Relaxed surfaces of Mg2ScTaO6 (R3)

Miller indices refer to the conventional cell with roughly a = 5.2 Å, c = 14.1 Å. A slab's termination, or an adsorbate's site, needn't be the most stable one. Unless it was free, the lattice is the bulk crystal's, which may come from another functional.

A (11-20) slab (6 Mg, 18 O, 3 Sc and 3 Ta atoms), relaxed in r2SCAN with the first 10 atoms held:
30
Lattice="5.5638 0 0 0.7024 7.5836 0 0 0 22.1493" pbc="T T F"
O 1.628 4.633 8.728
O 3.358 1.934 9.013
O 5.493 7.284 9.046
Mg 2.781 -0.001 9.796
Ta 5.234 1.572 9.796
Mg 3.12 3.784 9.796
Sc 5.644 5.401 9.796
O 5.156 3.364 10.522
O 3.641 5.726 10.691
O 1.186 0.876 10.777
O 4.463 1.608 6.346
O 0.991 5.949 6.305
O 2.029 3.462 6.393
Mg 5.51 3.267 6.948
Sc 2.718 1.633 7.147
Mg 5.487 0.09 7.159
Ta 2.456 5.204 7.169
O 2.877 7.175 7.638
O 4.262 4.579 7.959
O 0.662 1.862 8.207
O 4.031 0.828 11.348
O 2.281 3.533 11.729
O 0.825 5.675 11.738
Ta 2.856 5.388 12.344
Mg 5.563 0.075 12.418
Sc 2.29 1.579 12.421
Mg 5.697 3.693 12.44
O 2.624 7.117 13.079
O 0.536 1.908 13.161
O 4.184 4.636 13.337

A (11-20) slab (6 Mg, 18 O, 3 Sc and 3 Ta atoms), relaxed in r2SCAN with the first 10 atoms held:
30
Lattice="5.5638 0 0 0.7024 7.5836 0 0 0 22.1493" pbc="T T F"
O 4.184 4.636 6.309
O 0.536 1.908 6.485
O 2.624 7.117 6.567
Mg 5.563 0.075 7.228
Sc 2.29 1.579 7.225
Mg 5.697 3.693 7.206
Ta 2.856 5.388 7.301
O 2.281 3.533 7.917
O 0.825 5.675 7.907
O 4.031 0.828 8.298
O 1.213 0.838 8.896
O 3.621 5.759 8.985
O 5.077 3.388 9.156
Ta 5.219 1.535 9.82
Mg 3.112 3.741 9.817
Sc 5.567 5.4 9.756
Mg 2.771 0.034 9.939
O 5.481 7.267 10.54
O 3.334 1.937 10.619
O 1.7 4.9 10.692
O 0.583 1.893 11.423
O 4.205 4.569 11.745
O 3.268 7.175 12.103
Ta 2.389 5.322 12.367
Sc 2.495 1.758 12.467
Mg 5.304 7.458 12.55
Mg 5.331 3.206 12.696
O 1.817 3.615 13.133
O 1.009 6.202 13.216
O 4.218 1.673 13.316

A (11-20) slab with H added as an adsorbate (1 H, 6 Mg, 18 O, 3 Sc and 3 Ta atoms, net moment 1 μB), relaxed in r2SCAN with the first 10 atoms held:
31
Lattice="5.5638 0 0 0.7024 7.5836 0 0 0 22.1493" pbc="T T F"
O 4.184 4.636 6.309
O 0.536 1.908 6.485
O 2.624 7.117 6.567
Mg 5.563 0.075 7.228
Sc 2.29 1.579 7.225
Mg 5.697 3.693 7.206
Ta 2.856 5.388 7.301
O 2.281 3.533 7.917
O 0.825 5.675 7.907
O 4.031 0.828 8.298
O 1.181 0.843 8.944
O 3.635 5.729 8.979
O 5.094 3.363 9.186
Ta 5.152 1.523 9.825
Mg 3.068 3.764 9.788
Sc 5.645 5.397 9.755
Mg 3.407 7.534 9.991
O 5.386 7.234 10.531
O 3.244 1.962 10.643
O 1.766 4.946 10.814
O 0.324 1.735 11.595
O 3.158 7.148 12.099
Mg 4.587 0.086 12.487
Sc 2.294 1.784 12.455
Ta 2.247 5.395 12.607
Mg 5.108 3.186 12.979
O 1.551 3.62 13.129
O 0.82 6.293 13.322
O 3.941 1.682 13.425
O 3.956 4.813 13.598
H 4.66 5.471 13.747

A (11-20) slab with H added as an adsorbate (1 H, 6 Mg, 18 O, 3 Sc and 3 Ta atoms, net moment 1 μB), relaxed in r2SCAN with the first 10 atoms held:
31
Lattice="5.5638 0 0 0.7024 7.5836 0 0 0 22.1493" pbc="T T F"
O 4.184 4.636 6.309
O 0.536 1.908 6.485
O 2.624 7.117 6.567
Mg 5.563 0.075 7.228
Sc 2.29 1.579 7.225
Mg 5.697 3.693 7.206
Ta 2.856 5.388 7.301
O 2.281 3.533 7.917
O 0.825 5.675 7.907
O 4.031 0.828 8.298
O 1.199 0.831 8.889
O 3.639 5.744 8.97
O 5.086 3.352 9.191
Mg 2.808 0.035 9.767
Ta 5.223 1.527 9.831
Mg 3.099 3.769 9.829
Sc 5.619 5.387 9.86
O 5.374 7.286 10.59
O 3.335 1.932 10.655
O 1.655 4.736 10.8
O 0.607 1.727 11.487
O 4.295 4.686 11.598
Ta 2.579 5.413 12.421
Mg 4.984 0.222 12.574
Sc 2.609 1.931 12.55
Mg 5.477 3.376 12.572
O 3.787 7.144 12.982
O 1.828 3.683 13.113
O 1.312 6.477 13.232
O 4.332 1.971 13.356
H 3.617 7.205 13.934

A (11-20) slab with H added as an adsorbate (1 H, 6 Mg, 18 O, 3 Sc and 3 Ta atoms, net moment 1 μB), relaxed in r2SCAN with the first 10 atoms held:
31
Lattice="5.5638 0 0 0.7024 7.5836 0 0 0 22.1493" pbc="T T F"
O 4.463 1.608 6.349
O 0.991 5.949 6.309
O 2.029 3.462 6.397
Mg 5.51 3.267 6.952
Mg 5.487 0.09 7.163
Sc 2.718 1.633 7.15
Ta 2.456 5.204 7.172
O 2.877 7.175 7.642
O 4.262 4.579 7.963
O 0.662 1.862 8.21
O 1.648 4.716 8.771
O 5.493 7.288 9.022
O 3.392 1.92 9.051
Mg 3.449 7.493 9.602
Ta 5.244 1.559 9.806
Mg 3.129 3.784 9.804
Sc 5.564 5.391 9.769
O 5.177 3.354 10.487
O 3.615 5.676 10.541
O 1.265 0.836 10.748
O 4.162 0.801 11.406
O 0.929 5.692 11.545
O 2.404 3.44 11.677
Sc 2.491 1.524 12.225
Mg 0.837 7.509 12.31
Mg 0.398 3.863 12.359
Ta 2.987 5.384 12.412
O 2.714 7.159 13.067
O 0.559 1.935 13.202
O 4.405 4.666 13.289
H 0.517 1.961 14.162

A (11-20) slab (6 Mg, 18 O, 3 Sc and 3 Ta atoms), relaxed in r2SCAN with the first 10 atoms held:
30
Lattice="5.5638 0 0 0.7024 7.5836 0 0 0 22.1493" pbc="T T F"
O 4.463 1.608 6.349
O 0.991 5.949 6.309
O 2.029 3.462 6.397
Mg 5.51 3.267 6.952
Mg 5.487 0.09 7.163
Sc 2.718 1.633 7.15
Ta 2.456 5.204 7.172
O 2.877 7.175 7.642
O 4.262 4.579 7.963
O 0.662 1.862 8.21
O 1.669 4.727 8.8
O 3.411 1.89 9.01
O 5.523 7.248 9.021
Mg 3.5 7.564 9.591
Mg 3.158 3.713 9.736
Ta 5.272 1.516 9.842
Sc 5.608 5.376 9.798
O 5.123 3.364 10.445
O 3.649 5.735 10.515
O 1.278 0.762 10.686
O 4.122 0.793 11.353
O 2.304 3.503 11.611
O 0.847 5.632 11.759
Ta 2.891 5.381 12.202
Sc 2.342 1.549 12.31
Mg 0.064 0.019 12.435
Mg 5.736 3.671 12.382
O 2.695 7.084 13.005
O 0.598 1.879 13.074
O 4.177 4.586 13.218
